Relaxed structures: amorphous SiO2/HfO2 with an oxide layer of 75% Na and 25% Al

Each slab has the added oxide between SiO2 below and HfO2 above. Learned potentials melted, quenched and relaxed it. DFT then relaxed only its middle, for up to 12 steps.

A slab (Al2Hf24Na6O102Si24), relaxed in r2SCAN:
158
Lattice="10.5 0 0 0 10.5 0 0 0 28" pbc="T T F"
O 7.487 4.775 5.066
O 4.785 4.361 5.175
O 6.222 2.207 5.338
O 2.153 3.563 5.535
O 9.976 4.324 5.499
O 9.567 6.902 5.531
Si 6.265 3.812 5.624
O 0.274 1.742 5.825
Si 8.825 5.439 5.829
O 1.538 8.068 5.751
O 9.984 9.557 5.92
O 6.051 10.086 5.898
O 8.296 1.01 5.992
Si 0.625 3.317 6.069
Si 3.409 4.463 6.058
O 2.889 5.972 6.08
O 4.306 8.141 6.155
Si 6.728 1.001 6.322
Si 10.488 8.053 6.269
Si 9.77 0.587 6.413
Si 2.859 7.511 6.52
Si 5.507 8.925 6.901
O 6.395 3.799 7.245
O 8.242 5.737 7.315
O 6.797 7.999 7.339
O 0.604 3.731 7.624
O 3.838 4.085 7.592
O 6.477 1.127 7.95
O 0.049 7.833 7.921
O 9.853 0.628 8.02
Si 7.15 6.618 8.132
O 2.609 7.785 8.103
O 4.895 9.647 8.22
Si 5.287 4.387 8.254
O 5.663 5.964 8.32
Si 1.262 8.06 8.985
Si 5.602 0.339 9.113
Si 0.532 3.449 9.204
Si 0.146 0.506 9.425
O 1.086 1.895 9.459
Na 3.259 2.747 9.521
O 7.828 6.973 9.549
O 1.14 9.641 9.481
O 5.093 3.961 9.785
O 1.727 4.398 9.799
O 4.46 1.072 9.902
O 9.647 3.852 9.864
O 6.712 10.163 10.112
O 1.398 7.026 10.272
O 9.73 0.575 10.693
O 7.429 4.082 10.766
Si 1.472 5.488 10.996
Si 5.95 4.522 11.072
Si 7.445 6.896 11.121
Na 2.842 0.236 11.166
O 5.938 6.19 11.175
Na 3.977 7.479 11.245
Si 9.054 4.376 11.39
Si 6.865 9.895 11.706
O 0.163 5.093 11.787
O 7.438 8.341 11.819
O 2.852 5.388 11.884
O 8.458 5.939 11.941
Al 9.263 1.389 12.185
O 9.014 3.108 12.384
O 5.106 4.02 12.355
O 5.37 9.795 12.36
O 7.735 0.517 12.464
Si 3.823 4.732 13.095
O 2.987 8.222 13.081
O 0.161 1.247 13.197
O 2.612 0.463 13.458
Na 0.486 7.72 13.67
O 4.338 6.042 13.88
Hf 4.202 9.848 13.948
O 3.196 3.642 14.057
Na 8.188 6.9 14.14
Si 1.279 0.933 14.241
Na 6.959 1.743 14.3
O 9.16 8.83 14.261
Si 3.345 7.264 14.378
O 1.99 6.665 14.984
O 5.038 0.679 15.116
O 4.259 8.309 15.229
O 0.671 10.256 15.237
Si 9.5 9.877 15.357
O 8.504 0.645 15.519
O 1.692 1.909 15.493
Al 2.895 3.179 15.704
O 9.75 6.436 15.754
Hf 1.055 6.03 16.721
O 2.426 4.491 16.765
O 7.022 4.756 16.943
O 3.854 2.469 17.047
O 9.774 9.535 16.994
Hf 4.901 0.67 17.094
O 6.554 9.909 17.145
O 10.14 4.373 17.161
O 3.071 10.175 17.156
Hf 1.194 0.533 17.343
Hf 8.649 5.816 17.329
O 10.028 1.593 17.416
O 6.417 1.982 17.442
Hf 8.133 0.824 17.582
O 2.164 7.425 17.622
O 7.989 7.566 18.218
O 10.355 6.739 18.298
O 4.823 7.59 18.545
O 1.632 2.096 18.592
Hf 2.989 3.663 18.613
Hf 6.713 3.683 18.573
Hf 3.182 8.679 18.614
Hf 10.214 3.196 18.711
Hf 9.837 8.52 18.74
Hf 6.408 8.675 18.71
O 8.315 2.347 18.946
O 1.15 9.769 19.01
O 4.83 4.376 19.117
O 4.828 10.184 19.118
O 1.336 4.648 19.2
O 8.37 4.83 19.185
O 8.287 9.985 19.183
O 3.059 3.536 20.805
O 6.561 3.532 20.803
O 10.056 3.534 20.802
O 3.063 8.785 20.809
O 6.557 8.784 20.802
O 10.058 8.783 20.805
O 3.059 0.813 21.001
O 6.557 0.812 21.001
O 10.058 0.81 20.999
O 3.059 6.064 20.999
O 6.559 6.061 20.997
O 10.059 6.062 20.999
Hf 4.809 4.949 21.285
Hf 8.308 4.949 21.286
Hf 1.308 4.95 21.286
Hf 1.308 10.2 21.29
Hf 4.808 10.198 21.29
Hf 8.306 10.199 21.287
Hf 3.058 2.286 22.389
Hf 6.558 2.286 22.39
Hf 10.057 2.287 22.387
Hf 3.06 7.534 22.391
Hf 6.559 7.535 22.387
Hf 10.059 7.535 22.39
O 1.308 1.141 22.814
O 4.806 1.139 22.816
O 8.309 1.14 22.812
O 1.305 3.582 22.76
O 4.809 3.581 22.761
O 8.308 3.583 22.763
O 1.31 6.39 22.813
O 4.81 6.388 22.812
O 8.309 6.39 22.811
O 1.307 8.831 22.765
O 4.812 8.83 22.767
O 8.306 8.832 22.762

A slab (Al2Hf24Na6O102Si24), relaxed in r2SCAN:
158
Lattice="10.5 0 0 0 10.5 0 0 0 28" pbc="T T F"
O 8.751 1.072 5.072
O 0.899 1.515 5.188
O 9.747 3.645 5.279
O 7.981 8.925 5.349
O 6.188 0.344 5.549
O 3.649 1.097 5.603
O 9.071 6.394 5.555
Si 9.928 2.061 5.659
Si 7.746 10.481 5.789
O 7.373 4.471 5.928
Si 8.949 4.845 6.061
Si 2.13 1.106 6.187
Si 8.864 7.868 6.23
O 10.311 8.581 6.309
Si 5.07 1.144 6.401
O 5.533 2.681 6.568
O 1.906 10.106 6.763
Si 6.373 3.944 7.078
O 9.815 1.931 7.288
O 2.064 2.247 7.32
O 8.029 0.079 7.394
O 5.334 5.141 7.419
Si 0.784 9.171 7.446
O 9.45 4.824 7.617
O 8.181 7.773 7.715
O 4.922 0.519 7.902
O 1.421 7.861 8.132
Si 9.256 0.728 8.227
O 7.304 3.575 8.372
O 10.433 10.126 8.459
O 3.167 4.187 8.568
Si 4.35 5.271 8.688
Si 2.384 2.801 8.783
O 3.718 6.763 8.767
Si 8.416 4.657 8.869
Si 2.633 7.864 9.231
Si 4.144 0.272 9.3
Si 7.847 7.588 9.336
O 3.271 9.378 9.318
O 7.712 5.984 9.395
O 0.974 2.921 9.526
O 3.255 1.622 9.556
O 9.113 1.433 9.702
O 6.446 8.301 9.76
O 5.204 4.814 9.981
O 9.175 4.018 10.103
Si 10.065 2.69 10.235
O 5.361 0.112 10.381
O 8.886 8.032 10.546
O 1.924 7.367 10.584
Si 5.937 9.214 11.046
Na 7.22 1.446 11.264
Si 4.892 4.921 11.562
O 3.389 5.468 11.658
O 10.297 2.629 11.806
Si 2.049 6.332 11.823
O 7.345 9.633 11.85
O 0.814 5.262 11.863
O 4.816 8.556 11.957
Si 8.605 8.546 12.12
O 5.994 5.913 12.161
O 4.87 3.501 12.311
Si 0.184 3.985 12.664
O 9.895 9.082 12.922
O 7.922 7.389 13.079
O 4.945 0.981 13.168
O 7.106 2.606 13.244
O 2.157 7.196 13.162
Si 5.491 2.477 13.426
O 9.413 4.492 13.466
Si 6.633 6.46 13.557
O 1.29 3.374 13.669
Hf 3.742 8.405 13.729
O 2.466 10.01 13.928
Al 0.628 9.73 14.213
O 0.034 0.923 14.295
Al 7.998 3.81 14.264
Na 10.307 6.655 14.355
O 5.471 7.242 14.381
O 7.078 5.248 14.469
Si 0.809 2.251 14.785
Na 7.926 0.798 14.87
O 4.923 2.683 14.944
Hf 3.903 0.762 14.977
O 4.908 9.565 15.211
O 2.255 1.874 15.395
Na 3.413 4.359 15.381
O 3.154 7.784 15.517
O 0.543 8.609 15.581
O 8.234 2.885 15.658
O 0.26 3.08 16.05
Hf 5.169 7.838 16.537
O 0.344 6.235 16.966
O 6.824 6.864 17.032
Hf 1.805 7.592 17
Na 8.973 7.626 16.99
O 3.709 0.945 17.081
O 7.52 0.994 17.163
Na 5.654 2.452 17.227
O 0.166 0.903 17.276
Hf 9.14 2.469 17.375
O 3.755 6.665 17.401
Hf 1.844 2.299 17.499
O 3.024 3.868 17.576
O 5.385 9.241 18.01
O 8.571 4.242 18.131
O 1.878 9.138 18.297
O 5.611 4.278 18.383
O 0.427 3.336 18.505
O 8.927 9.245 18.479
Hf 0.017 5.266 18.738
Hf 7.082 5.592 18.653
Hf 7.269 10.418 18.731
Hf 3.885 5.248 18.8
Hf 0.104 10.232 18.814
Hf 3.838 10.419 18.764
O 2.063 1.138 19.214
O 1.869 6.237 19.172
O 5.449 1.028 19.27
O 8.943 1.221 19.271
O 8.95 6.486 19.267
O 5.417 6.59 19.371
O 0.19 0.013 20.896
O 3.691 0.008 20.894
O 7.195 0.006 20.895
O 0.198 5.263 20.901
O 3.689 5.256 20.899
O 7.191 5.257 20.896
O 0.193 2.541 21.087
O 3.692 2.534 21.091
O 7.194 2.533 21.09
O 0.194 7.789 21.09
O 3.692 7.783 21.093
O 7.194 7.783 21.091
Hf 1.94 1.422 21.377
Hf 5.442 1.42 21.378
Hf 8.944 1.421 21.38
Hf 1.942 6.67 21.385
Hf 5.442 6.67 21.382
Hf 8.945 6.672 21.381
Hf 0.194 4.007 22.482
Hf 3.692 4.005 22.482
Hf 7.193 4.005 22.48
Hf 0.194 9.259 22.48
Hf 3.694 9.256 22.479
Hf 7.195 9.256 22.48
O 1.941 0.051 22.849
O 5.442 0.049 22.851
O 8.941 0.049 22.855
O 1.941 2.857 22.906
O 5.443 2.857 22.904
O 8.945 2.857 22.908
O 1.943 5.3 22.861
O 5.441 5.298 22.854
O 8.94 5.299 22.852
O 1.943 8.11 22.909
O 5.444 8.108 22.905
O 8.944 8.108 22.907

A slab (Al2Hf24Na6O102Si24), relaxed in r2SCAN:
158
Lattice="10.5 0 0 0 10.5 0 0 0 29" pbc="T T F"
O 8.5 3.417 5.274
O 6.526 1.433 5.792
Si 7.221 2.867 6.193
O 3.839 0.305 6.362
O 5.876 3.805 6.406
Si 9.366 3.855 6.663
Si 5.399 0.698 6.758
O 9.153 5.465 6.815
O 0.466 3.497 6.883
O 6.089 9.77 7.026
O 1.533 9.385 7.213
Si 2.679 0.043 7.509
O 8.234 2.994 7.545
O 3.312 3.668 7.506
O 7.688 7.738 7.604
O 1.906 1.447 7.741
Si 4.943 3.433 7.717
Si 1.785 3.06 7.808
O 5.182 1.82 7.948
Si 8.811 6.591 7.936
O 10.291 7.312 8.128
Si 6.584 8.789 8.193
Si 1.046 8.331 8.392
O 2.461 7.602 8.835
O 5.242 8.067 8.816
O 5.672 4.279 8.896
O 3.459 9.999 8.855
O 8.081 5.749 9.134
O 7.314 9.8 9.242
O 1.367 3.552 9.304
Si 3.756 8.474 9.387
O 0.505 9.265 9.605
O 3.688 5.435 10.33
Si 4.997 4.629 10.353
O 8.095 3.563 10.616
Si 7.777 5.137 10.598
Si 7.648 9.966 10.805
Si 1.061 3.293 10.873
O 8.004 0.997 11.035
O 3.877 8.608 11.01
O 6.267 5.396 11.107
O 0.359 7.237 11.143
Si 0.039 8.835 11.088
O 10.293 2.312 11.183
O 4.878 3.215 11.224
O 8.953 9.095 11.31
Si 8.7 2.361 11.49
O 2.327 2.54 11.504
Na 2.648 6.712 11.549
O 0.686 4.715 11.615
O 6.345 9.458 11.601
O 4.244 0.668 11.711
O 8.719 5.83 11.728
Si 3.837 2.235 11.986
Si 10.282 5.994 12.035
Si 4.77 9.634 11.963
O 0.954 9.482 12.273
O 8.383 2.539 13.078
Na 4.865 4.651 13.352
O 4.564 9.311 13.512
O 3.956 2.49 13.577
O 3.01 5.902 13.605
O 10.449 6.474 13.569
Si 1.192 9.985 13.803
O 6.314 0.983 13.941
O 10.198 0.037 14.24
O 2.309 0.536 14.152
Si 7.329 2.166 14.281
Hf 4.384 0.648 14.52
O 6.576 3.563 14.702
Hf 1.657 6.481 14.67
Na 9.077 8.265 14.651
O 1.524 8.659 14.782
O 0.204 2.565 15.209
Si 9.915 1.14 15.412
O 8.318 1.485 15.481
Na 2.792 3.042 15.675
O 0.955 4.959 15.828
O 8.786 4.349 15.919
Na 5.76 8.24 15.947
Si 10.265 3.87 16.08
Hf 6.87 4.972 16.101
O 7.787 6.83 16.11
O 4.044 9.747 16.13
O 4.73 1.733 16.197
O 5.127 5.998 16.189
Al 2.613 8.765 16.273
O 2.451 6.987 16.52
O 10.407 0.524 16.798
O 8.812 8.985 17.078
Si 8.489 7.44 17.467
O 0.052 3.69 17.679
Hf 4.79 0.715 17.846
O 2.892 4.348 17.803
O 9.928 6.67 17.837
O 2.113 9.326 17.827
O 6.205 9.696 17.794
O 6.184 4.514 17.905
O 2.709 1.451 18.012
Hf 1.199 5.635 17.967
Hf 8.064 0.107 18.121
Hf 4.427 5.762 18.076
O 6.75 1.702 18.247
Hf 1.009 0.504 18.527
O 7.502 7.367 18.75
O 4.839 7.516 18.925
O 9.47 1.289 19.002
O 2.469 6.665 19.079
Hf 2.879 3.038 19.43
Al 6.253 8.647 19.389
O 4.612 2.031 19.488
Hf 6.278 3.254 19.469
Hf 2.969 8.526 19.524
Hf 9.93 3.14 19.56
O 0.967 4.624 19.848
O 1.172 2.041 19.881
O 8.138 4.074 19.906
O 4.576 4.547 19.886
O 4.593 9.763 19.872
O 7.76 9.759 19.864
Na 9.387 7.171 20.005
O 1.232 9.685 20.016
O 2.834 3.263 21.601
O 6.33 3.267 21.603
O 9.836 3.271 21.599
O 2.835 8.515 21.592
O 6.335 8.518 21.596
O 9.835 8.52 21.6
O 2.836 0.541 21.794
O 6.337 0.546 21.789
O 9.836 0.547 21.786
O 2.835 5.789 21.788
O 6.336 5.793 21.791
O 9.834 5.797 21.797
Hf 1.082 4.678 22.082
Hf 4.585 4.674 22.082
Hf 8.086 4.681 22.084
Hf 1.085 9.929 22.078
Hf 4.587 9.928 22.078
Hf 8.086 9.929 22.078
Hf 2.836 2.012 23.185
Hf 6.336 2.012 23.184
Hf 9.837 2.014 23.18
Hf 2.836 7.262 23.175
Hf 6.336 7.265 23.179
Hf 9.836 7.267 23.185
O 4.585 8.557 23.55
O 1.084 0.863 23.607
O 4.588 0.865 23.606
O 8.087 0.864 23.607
O 1.082 3.306 23.557
O 4.581 3.307 23.561
O 8.087 3.305 23.554
O 1.087 6.116 23.608
O 4.585 6.116 23.602
O 8.083 6.117 23.613
O 1.088 8.557 23.551
O 8.085 8.559 23.552

A slab (Al2Hf24Na6O102Si24), relaxed in r2SCAN:
158
Lattice="10.5 0 0 0 10.5 0 0 0 28" pbc="T T F"
O 1.021 2.878 5.221
O 8.848 3.365 5.201
O 8.934 8.699 5.349
O 9.662 0.844 5.352
O 3.728 3.622 5.387
O 1.872 5.429 5.408
O 8.555 5.945 5.431
O 5.6 1.878 5.689
Si 10.038 2.383 5.741
O 6.349 4.383 5.683
Si 2.183 3.877 5.817
Si 7.954 4.515 5.947
O 3.03 7.819 6.035
Si 5.149 3.364 6.135
Si 8.817 10.15 6.083
Si 9.135 7.288 6.15
O 4.617 9.996 6.204
O 7.244 10.468 6.2
O 0.26 7.228 6.328
Si 1.817 6.752 6.363
Si 5.798 0.552 6.58
Si 4.233 8.568 6.87
O 5.679 7.827 7.065
O 10.024 2.492 7.369
O 2.139 3.711 7.438
O 8.223 7.359 7.509
O 8.171 4.303 7.563
O 9.385 9.998 7.585
O 4.959 3.397 7.763
O 2.187 6.271 7.875
O 5.723 0.973 8.162
Si 6.803 7.678 8.234
Si 9.48 3.697 8.311
O 0.044 4.913 8.414
O 3.749 8.803 8.384
O 1.15 9.013 8.382
Si 1.66 4.864 8.47
Si 5.302 2.314 8.935
Si 10.202 9.527 8.866
O 6.878 9.068 9.066
O 6.423 6.547 9.372
Si 2.452 8.877 9.408
O 10.412 0.382 9.739
O 3.926 2.306 9.738
O 9.131 3.324 9.809
O 2.457 4.597 9.888
O 9.275 8.703 9.92
O 6.482 2.507 10.019
Na 4.005 6.386 9.955
O 2.478 10.36 10.117
O 1.407 2.337 10.262
O 2.326 7.679 10.408
Si 7.788 9.224 10.412
Si 2.794 3.101 10.549
Si 1.216 0.761 10.57
O 7.587 0.211 11.028
Si 6.847 6.5 10.978
O 7.859 5.271 11.232
Si 8.922 3.97 11.286
Si 6.976 1.724 11.385
O 7.375 7.986 11.399
Na 0.833 6.481 11.747
O 5.463 6.259 11.799
O 8.104 2.735 12.025
O 3.175 3.034 12.097
O 10.176 4.421 12.117
O 1.011 0.654 12.174
O 5.792 1.642 12.435
O 3.551 0.214 12.997
Al 4.177 1.856 13.02
Na 0.936 2.825 13.101
O 1.648 8.883 13.211
Si 1.988 10.474 13.318
Si 5.117 6.366 13.438
O 3.796 7.306 13.576
Na 7.602 4.516 13.721
O 4.987 4.867 13.954
O 1.377 6.395 14.111
Si 2.3 7.709 14.136
O 6.349 7.076 14.181
O 1.662 0.828 14.65
Na 5.276 9.346 14.594
O 4.031 2.379 14.701
O 8.984 5.973 14.857
O 1.339 3.553 15.21
Al 5.082 3.689 15.239
O 6.798 3.321 15.429
Hf 0.273 5.231 15.393
O 2.399 8.363 15.579
O 7.353 9.241 15.598
Hf 7.713 7.252 15.717
Hf 2.389 2.044 16.099
O 9.556 4.05 16.704
O 4.259 4.165 16.713
O 4.614 8.263 16.834
O 3.998 0.739 16.908
O 9.341 1.099 16.917
Hf 7.954 2.816 16.936
Na 3.123 6.298 16.905
O 9.251 8.129 16.873
O 1.52 0.376 17.214
O 0.886 5.848 17.188
Hf 2.947 9.387 17.213
Hf 8.151 9.958 17.236
O 6.841 1.151 17.35
O 6.787 6.67 17.359
O 1.381 2.798 17.951
O 6.997 3.875 18.235
O 1.822 8.194 18.279
Hf 0.169 1.091 18.447
Hf 0.075 4.332 18.424
Hf 10.467 7.746 18.424
Hf 5.27 0.733 18.478
Hf 5.164 4.306 18.497
Hf 5.579 7.812 18.451
O 6.734 9.488 18.592
O 9.659 9.697 18.89
O 4.412 2.529 19.03
O 9.427 2.679 18.994
O 4.385 6.136 18.971
O 4.133 9.586 19.012
O 9.583 6.049 19.05
O 0.19 0.856 20.634
O 0.19 4.351 20.638
O 0.191 7.856 20.636
O 5.443 0.859 20.654
O 5.441 4.357 20.653
O 5.443 7.853 20.652
O 2.915 0.855 20.841
O 8.162 0.852 20.838
O 2.916 4.351 20.843
O 8.161 4.353 20.831
O 2.917 7.856 20.843
O 8.162 7.852 20.828
Hf 4.033 2.603 21.139
Hf 9.279 2.603 21.116
Hf 4.034 6.104 21.136
Hf 9.281 6.103 21.116
Hf 4.031 9.606 21.135
Hf 9.279 9.602 21.115
Hf 1.438 0.852 22.224
Hf 6.697 0.851 22.235
Hf 1.442 4.35 22.226
Hf 6.698 4.352 22.232
Hf 6.699 7.85 22.231
Hf 1.442 7.854 22.223
O 0.148 2.602 22.591
O 5.403 2.607 22.612
O 7.846 2.604 22.649
O 0.149 6.104 22.59
O 5.402 6.104 22.612
O 7.847 6.103 22.647
O 0.146 9.608 22.589
O 5.402 9.606 22.607
O 7.845 9.597 22.649
O 2.59 2.6 22.66
O 2.588 6.103 22.653
O 2.587 9.603 22.656

A slab (Al2Hf24Na6O102Si24), relaxed in r2SCAN:
158
Lattice="10.5 0 0 0 10.5 0 0 0 28" pbc="T T F"
O 0.058 4.29 5.011
O 0.013 8.662 5.003
O 9.067 2.102 5.12
O 8.322 10.027 5.082
O 1.52 6.485 5.254
O 8.272 7.332 5.277
O 2.578 8.879 5.343
O 6.614 1.457 5.401
O 2.605 4.09 5.376
O 8.034 4.657 5.473
Si 9.26 3.594 5.68
Si 1.286 8.006 5.732
Si 9.034 8.709 5.653
Si 8.101 0.973 5.756
Si 1.323 4.971 5.751
O 4.821 10.1 5.766
O 4.25 2.17 5.86
O 4.728 7.453 5.897
O 4.949 4.838 6.199
Si 3.943 8.838 6.193
Si 5.319 1.043 6.256
Si 3.852 3.66 6.289
Si 8.076 6.075 6.28
Si 5.199 6.271 6.903
O 6.773 6.34 7.164
O 9.481 3.463 7.297
O 1.049 8.034 7.344
O 9.126 8.83 7.277
O 8.233 0.871 7.379
O 1.112 4.947 7.379
O 9.29 6.03 7.362
O 5.707 0.946 7.847
O 3.523 3.583 7.849
O 3.565 8.89 7.772
Si 10.117 4.784 8.001
Si 10.39 8.672 8.28
O 4.507 6.543 8.351
Si 7.152 0.854 8.598
O 1.491 1.993 8.626
O 0.141 10.157 8.815
Si 3.933 7.904 9.003
Si 2.482 3.379 9.126
O 7.509 2.273 9.359
O 9.592 4.351 9.496
O 0.039 7.489 9.469
Si 0.707 0.962 9.582
O 1.636 5.042 9.716
O 7.184 10.168 9.696
O 2.637 7.562 9.864
O 5.067 8.609 9.877
Si 8.823 2.991 10.041
Si 1.34 6.632 10.115
O 9.901 1.759 10.178
O 3.087 3.061 10.528
O 1.724 0.34 10.681
Si 6.331 9.129 10.705
O 7.364 7.929 11.087
Na 4.636 1.7 11.393
O 8.267 3.446 11.467
O 1.099 6.663 11.748
Na 8.521 0.306 11.987
Na 1.495 4.129 11.97
O 5.92 9.932 12.028
Si 1.624 0.252 12.299
O 9.633 8.327 12.279
Si 8.203 7.529 12.438
O 8.458 5.932 12.501
O 0.311 1.103 12.628
O 1.571 9.175 12.746
Si 0.602 7.844 12.796
O 2.867 1.092 12.934
Si 8.438 4.329 12.851
O 4.571 7.303 13.098
O 9.82 3.795 13.506
O 5.235 1.905 13.665
O 7.11 4.001 13.698
O 7.527 8.188 13.753
Hf 5.483 8.743 13.842
Na 5.181 5.312 13.852
Si 3.902 1.151 14.232
O 8.134 1.422 14.15
Hf 10.061 1.834 14.312
O 0.542 7.24 14.292
Al 6.729 2.448 14.473
O 4 10.082 14.611
O 10.167 10.425 14.946
Na 2.666 8.273 15.064
O 6.419 10.197 15.229
O 3.397 2.019 15.498
Hf 8.358 9.935 15.57
O 4.987 7.911 15.794
O 0.368 2.431 15.987
O 4.484 4.902 16.061
O 6.539 2.797 16.177
Hf 10.431 6.951 16.226
O 8.937 8.31 16.594
O 9.183 5.438 16.719
Hf 4.56 3.031 16.8
O 1.277 5.375 16.841
Al 4.988 6.442 16.785
Hf 5.176 9.838 16.833
Na 0.729 0.175 17.029
O 1.221 8.197 16.98
O 8.386 0.549 17.164
Hf 10.38 3.879 17.183
O 6.508 6.188 17.526
O 3.358 9.691 17.618
O 5.314 1.215 17.656
O 3.68 6.708 17.994
O 6.567 9.185 17.962
Hf 7.215 1.906 18.116
O 8.645 3.366 18.067
O 3.577 3.441 18.44
Hf 2.493 5.103 18.546
Hf 7.824 5.298 18.548
Hf 2.434 8.257 18.533
Hf 8.457 8.78 18.658
O 0.889 3.746 18.906
O 10.139 9.831 18.922
O 6.222 3.597 19.042
O 9.093 6.945 18.964
O 1.428 6.591 19.461
O 6.949 0.966 19.929
O 9.515 1.57 20.221
O 2.046 9.307 20.185
O 9.213 4.774 20.321
O 6.981 5.859 20.364
O 7.153 8.689 20.419
O 3.564 5.073 20.48
O 4.469 8.447 20.561
Hf 0.072 3.242 20.726
Hf 5.056 3.554 20.746
Hf 5.498 10.293 20.828
Hf 0.358 10.396 20.761
O 4.361 1.632 20.901
Hf 10.464 6.503 20.983
O 10.006 8.472 21.097
O 1.385 1.792 21.253
Hf 5.636 6.976 21.508
Hf 8.056 1.478 21.671
O 1 4.698 21.732
O 6.689 2.973 21.793
Hf 7.844 4.785 21.888
Hf 2.844 8.612 21.964
Hf 8.229 8.756 22.13
O 5.566 5.049 22.195
O 1.547 7.026 22.19
O 9.376 0.028 22.282
Hf 2.971 1.383 22.334
O 9.152 3.166 22.314
Hf 2.854 5.286 22.295
O 6.878 10.434 22.337
O 8.927 6.446 22.374
O 1.649 10.175 22.494
O 4.162 10.193 22.454
O 3.933 6.999 22.728
O 3.301 3.333 22.809
O 6.695 7.734 22.901

A slab (Al2Hf24Na6O102Si24), relaxed in r2SCAN:
158
Lattice="10.5 0 0 0 10.5 0 0 0 28" pbc="T T F"
O 4.976 3.59 5.243
O 7.311 4.863 5.295
O 5.118 6.359 5.303
O 5.819 0.955 5.444
O 6.064 8.851 5.355
O 8.697 2.614 5.549
O 8.28 0.032 5.576
O 0.345 1.408 5.622
O 3.318 1.573 5.721
Si 5.746 4.946 5.759
Si 4.845 2.131 5.995
Si 5.002 7.804 6.033
O 3.46 8.271 5.958
Si 6.719 10.214 5.98
Si 9.296 1.217 6.125
Si 8.514 4.124 6.107
O 9.864 5.05 6.052
Si 1.825 1.175 6.299
O 1.703 10.051 6.305
O 1.164 7.209 6.51
Si 2.095 8.552 6.785
Si 0.31 5.913 7.084
O 5.679 4.941 7.392
O 5.481 2.404 7.505
O 1.847 2.175 7.587
O 7.958 3.794 7.603
O 5.318 7.782 7.633
O 6.62 9.999 7.617
O 9.252 0.925 7.755
O 1.253 4.799 7.816
Si 6.4 3.652 8.076
O 9.771 6.56 8.11
O 2.117 8.838 8.383
Si 1.799 3.466 8.566
Si 5.643 9.071 8.566
O 8.858 8.914 8.784
O 4.357 10.012 8.884
Si 9.024 0.032 9.073
O 3.231 3.811 9.117
Na 4.224 5.749 9.178
Si 9.551 7.516 9.372
Si 2.877 9.696 9.534
O 6.404 3.795 9.641
O 10.419 0.22 9.841
O 0.817 2.824 9.767
O 2.394 0.677 10.005
O 7.833 0.709 9.982
O 6.027 8.538 10.045
O 8.379 6.741 10.152
O 0.43 7.535 10.264
Si 0.931 1.344 10.412
Na 3.958 2.315 10.587
O 2.718 8.706 10.788
Si 6.372 3.974 11.243
O 2.656 6.138 11.216
Si 1.739 7.502 11.279
O 4.988 4.795 11.446
Si 7.367 1.013 11.524
O 6.415 2.38 11.686
Si 8.087 6.433 11.699
Si 5.95 8.674 11.72
O 7.584 4.877 11.809
O 0.705 1.304 12.007
O 6.544 10.212 12.015
Si 3.478 5.001 12.136
O 2.835 3.53 12.231
O 6.977 7.481 12.199
O 9.821 9.513 12.346
O 8.627 1.338 12.474
O 9.412 6.732 12.537
O 4.693 8.484 12.629
O 1.207 7.773 12.807
Si 10.037 0.563 12.885
Si 10.1 8.09 13.14
O 3.635 5.429 13.671
Na 5.932 6.522 14.18
O 10.262 0.716 14.442
Hf 2.589 3.586 14.364
Na 5.392 9.783 14.372
Na 8.03 2.705 14.614
Na 3.084 7.356 14.639
O 9.579 8.326 14.606
O 2.318 1.65 14.754
O 0.961 4.428 14.808
O 6.656 4.54 15.015
O 7.309 0.384 15.371
O 6.844 8.236 15.467
Al 8.255 9.293 15.452
Hf 1.095 0.971 16.063
O 3.074 3.806 16.292
O 1.87 9.604 16.427
O 2.102 6.544 16.613
O 4.848 6.521 16.586
O 9.661 9.643 16.642
O 4.72 9.806 16.607
O 0.1 2.727 16.753
Hf 1.083 4.709 16.839
Hf 6.174 4.791 16.811
O 10.129 6.279 16.775
O 5.439 2.715 16.894
Hf 6.157 0.786 17.022
Al 6.017 8.005 17.097
Hf 0.761 8.051 17.126
O 2.493 1.278 17.686
O 7.96 4.234 17.681
O 7.112 6.636 17.65
O 7.019 9.427 17.796
O 7.814 1.353 18.034
Hf 3.721 2.94 18.103
Hf 3.41 9.893 18.123
Hf 3.534 6.39 18.192
Hf 9.259 2.757 18.272
Hf 8.85 6.086 18.274
Hf 8.793 10.019 18.379
O 2.371 4.604 18.456
O 2.223 8.159 18.532
O 4.832 8.085 18.642
O 4.829 0.969 18.725
O 10.245 4.541 18.739
O 4.914 4.666 18.656
O 9.872 8.064 18.702
O 10.225 0.984 18.779
O 3.714 2.816 20.381
O 8.965 2.811 20.38
O 3.716 6.308 20.375
O 8.964 6.313 20.375
O 3.714 9.825 20.373
O 8.962 9.824 20.372
O 0.989 2.814 20.579
O 6.24 2.81 20.569
O 0.986 6.311 20.573
O 6.238 6.306 20.576
O 0.987 9.815 20.569
O 6.236 9.81 20.573
Hf 5.121 1.061 20.861
Hf 10.371 1.064 20.864
Hf 5.121 4.557 20.866
Hf 10.373 4.56 20.867
Hf 5.127 8.059 20.863
Hf 10.374 8.063 20.859
Hf 2.458 2.812 21.967
Hf 7.704 2.808 21.962
Hf 2.459 6.311 21.958
Hf 7.709 6.307 21.961
Hf 2.458 9.815 21.957
Hf 7.709 9.812 21.958
O 3.747 1.064 22.335
O 8.996 1.06 22.337
O 3.749 4.562 22.339
O 8.996 4.562 22.335
O 3.751 8.064 22.328
O 9.001 8.065 22.329
O 1.305 1.061 22.39
O 6.554 1.061 22.387
O 1.308 4.565 22.393
O 6.557 4.556 22.391
O 1.312 8.063 22.381
O 6.562 8.058 22.387
